Relaxed structures: Fm-3m Pt(110) on P-62m Pt2Ge(10-10)

9 cells of Pt(110) on 4 of Pt2Ge(10-10), with [1-11] along [1-210]; the film is strained by −1.5% and −1.8% in the plane and +3.1% along its normal. The learned potential PET-MAD placed the film on the substrate, for up to three pairs of terminations. DFT then relaxed up to 6 Å on each side of the interface, with the rest of the substrate held and the rest of the film rigid, and the same atoms of each slab alone.

The interface (Ge24Pt129), relaxed in r2SCAN+rVV10:
153
Lattice="0 6.7115 0 -14.1922 0 0 0 0 36" pbc="T T F"
Pt -10.681 1.505 6.525
Pt -7.132 1.505 6.525
Pt -3.584 1.505 6.525
Pt -0.036 1.505 6.525
Ge -12.454 6.393 6.505
Ge -8.906 6.393 6.505
Ge -5.357 6.393 6.505
Ge -1.809 6.393 6.505
Pt -12.454 3.821 6.862
Pt -8.906 3.821 6.862
Pt -5.358 3.821 6.862
Pt -1.81 3.821 6.862
Pt -10.682 5.72 8.202
Pt -7.134 5.72 8.202
Pt -3.586 5.72 8.202
Pt -0.038 5.72 8.202
Ge -10.677 3.205 8.475
Ge -7.129 3.205 8.475
Ge -3.581 3.205 8.475
Ge -0.033 3.205 8.475
Pt -12.456 1.286 8.655
Pt -8.908 1.286 8.655
Pt -5.36 1.286 8.655
Pt -1.812 1.286 8.655
Pt -12.453 4.239 10.105
Pt -8.905 4.239 10.105
Pt -5.357 4.239 10.105
Pt -1.809 4.239 10.105
Ge -12.341 6.584 10.535
Ge -8.793 6.584 10.535
Ge -5.245 6.584 10.535
Ge -1.697 6.584 10.535
Pt -10.664 2.062 10.743
Pt -7.116 2.062 10.743
Pt -3.567 2.062 10.743
Pt -0.019 2.062 10.743
Pt -3.545 5.445 11.983
Pt -14.143 5.468 12.001
Pt -10.604 5.514 12
Pt -7.093 5.458 11.956
Ge -12.382 3.315 12.344
Ge -8.964 3.278 12.34
Ge -1.531 3.28 12.337
Ge -5.734 3.293 12.381
Pt -5.359 0.817 12.798
Pt -1.807 0.845 12.815
Pt -12.427 0.929 12.758
Pt -8.679 0.896 12.821
Pt -3.651 2.895 13.591
Pt -10.583 2.578 14.21
Pt -12.483 4.779 14.246
Pt -8.681 4.916 14.183
Pt -1.576 4.896 14.193
Ge -10.573 6.652 14.229
Pt -5.679 4.961 14.269
Ge -3.632 6.459 14.321
Ge -14.165 0.023 14.397
Pt -0.042 2.525 14.375
Pt -6.917 2.284 14.569
Ge -7.107 6.599 15.41
Pt -12.306 0.883 15.814
Pt -2.571 1.389 15.829
Ge -8.873 3.293 16.033
Pt -3.493 4.386 16.003
Pt -9.179 0.898 16.107
Ge -4.919 2.39 16.053
Ge -1.22 3.569 16.32
Pt -10.659 5.218 16.294
Ge -12.212 3.277 16.37
Pt -4.972 6.652 16.651
Pt -6.674 4.17 16.786
Pt -0.539 6.381 16.752
Pt -10.776 1.962 18.018
Pt -13.774 4.112 18.025
Pt -7.568 6.491 18.007
Pt -1.232 1.917 18.173
Pt -5.927 1.951 18.249
Pt -9.122 4.164 18.246
Pt -12.234 6.351 18.158
Pt -2.784 6.359 18.182
Pt -4.375 4.176 18.404
Pt -13.047 1.926 19.539
Pt -8.352 1.914 19.53
Pt -9.903 6.433 19.493
Pt -3.555 1.901 19.634
Pt -1.971 4.127 19.594
Pt -11.467 4.165 19.573
Pt -6.781 4.178 19.641
Pt -5.191 6.427 19.605
Pt -0.416 6.373 19.571
Pt -10.69 1.924 20.97
Pt -5.964 1.914 21.045
Pt -1.197 1.911 21.021
Pt -13.806 4.142 20.981
Pt -9.128 4.163 21.031
Pt -12.242 6.398 20.994
Pt -7.584 6.423 20.97
Pt -2.783 6.37 21.023
Pt -4.372 4.147 21.093
Pt -13.035 1.917 22.434
Pt -8.329 1.915 22.433
Pt -11.47 4.155 22.443
Pt -6.764 4.166 22.431
Pt -9.902 6.405 22.429
Pt -5.18 6.393 22.437
Pt -0.411 6.383 22.419
Pt -3.569 1.902 22.466
Pt -1.982 4.152 22.452
Pt -10.678 1.919 23.874
Pt -5.948 1.919 23.874
Pt -1.217 1.919 23.874
Pt -13.832 4.156 23.874
Pt -9.101 4.156 23.874
Pt -4.371 4.156 23.874
Pt -12.255 6.393 23.874
Pt -7.525 6.393 23.874
Pt -2.794 6.393 23.874
Pt -13.044 1.919 25.285
Pt -8.313 1.919 25.285
Pt -3.583 1.919 25.285
Pt -11.467 4.156 25.285
Pt -6.736 4.156 25.285
Pt -2.006 4.156 25.285
Pt -9.89 6.393 25.285
Pt -5.159 6.393 25.285
Pt -0.429 6.393 25.285
Pt -10.678 1.919 26.723
Pt -5.948 1.919 26.723
Pt -1.217 1.919 26.723
Pt -13.832 4.156 26.723
Pt -9.101 4.156 26.723
Pt -4.371 4.156 26.723
Pt -12.255 6.393 26.723
Pt -7.525 6.393 26.723
Pt -2.794 6.393 26.723
Pt -13.041 1.916 28.227
Pt -8.31 1.916 28.227
Pt -3.58 1.916 28.227
Pt -11.464 4.153 28.227
Pt -6.734 4.153 28.227
Pt -2.003 4.153 28.227
Pt -9.887 6.39 28.227
Pt -5.157 6.39 28.227
Pt -0.426 6.39 28.227
Pt -10.674 1.917 29.479
Pt -5.944 1.917 29.479
Pt -1.213 1.917 29.479
Pt -13.828 4.154 29.479
Pt -9.097 4.154 29.479
Pt -4.367 4.154 29.479
Pt -12.251 6.391 29.479
Pt -7.52 6.391 29.479
Pt -2.79 6.391 29.479

The strained slab of Fm-3m Pt(110) alone (Pt81), relaxed in r2SCAN+rVV10:
81
Lattice="0 6.7115 0 -14.1922 0 0 0 0 25.6" pbc="T T F"
Pt -10.656 1.914 7.224
Pt -5.925 1.913 7.224
Pt -1.194 1.914 7.224
Pt -13.81 4.151 7.224
Pt -9.079 4.151 7.224
Pt -4.348 4.151 7.224
Pt -12.233 6.388 7.224
Pt -7.502 6.388 7.224
Pt -2.772 6.388 7.224
Pt -13.021 1.914 8.473
Pt -8.291 1.914 8.473
Pt -3.56 1.915 8.473
Pt -11.444 4.152 8.474
Pt -6.714 4.151 8.473
Pt -1.983 4.152 8.473
Pt -9.867 6.389 8.474
Pt -5.137 6.389 8.475
Pt -0.406 6.389 8.473
Pt -10.656 1.915 9.974
Pt -5.926 1.915 9.974
Pt -1.195 1.915 9.974
Pt -13.81 4.152 9.974
Pt -9.079 4.152 9.974
Pt -4.349 4.152 9.974
Pt -12.233 6.39 9.974
Pt -7.503 6.39 9.974
Pt -2.772 6.39 9.974
Pt -13.022 1.916 11.373
Pt -8.292 1.916 11.374
Pt -3.561 1.916 11.373
Pt -11.445 4.153 11.374
Pt -6.715 4.153 11.374
Pt -1.984 4.153 11.374
Pt -9.868 6.39 11.374
Pt -5.138 6.39 11.374
Pt -0.407 6.39 11.374
Pt -10.657 1.916 12.805
Pt -5.926 1.916 12.805
Pt -1.196 1.916 12.805
Pt -13.811 4.153 12.805
Pt -9.08 4.153 12.805
Pt -4.349 4.153 12.805
Pt -12.234 6.391 12.805
Pt -7.503 6.391 12.805
Pt -2.772 6.391 12.805
Pt -13.023 1.916 14.216
Pt -8.292 1.916 14.216
Pt -3.561 1.916 14.216
Pt -11.446 4.154 14.216
Pt -6.715 4.154 14.216
Pt -1.984 4.154 14.216
Pt -9.869 6.391 14.216
Pt -5.138 6.391 14.216
Pt -0.407 6.391 14.216
Pt -10.657 1.916 15.654
Pt -5.926 1.916 15.654
Pt -1.196 1.916 15.654
Pt -13.811 4.154 15.654
Pt -9.08 4.154 15.654
Pt -4.349 4.154 15.654
Pt -12.234 6.391 15.654
Pt -7.503 6.391 15.654
Pt -2.772 6.391 15.654
Pt -13.02 1.914 17.158
Pt -8.289 1.914 17.158
Pt -3.558 1.914 17.158
Pt -11.443 4.151 17.158
Pt -6.712 4.151 17.158
Pt -1.981 4.151 17.158
Pt -9.866 6.388 17.158
Pt -5.135 6.388 17.158
Pt -0.405 6.388 17.158
Pt -10.653 1.915 18.41
Pt -5.922 1.915 18.41
Pt -1.191 1.915 18.41
Pt -13.807 4.152 18.41
Pt -9.076 4.152 18.41
Pt -4.345 4.152 18.41
Pt -12.23 6.389 18.41
Pt -7.499 6.389 18.41
Pt -2.768 6.389 18.41
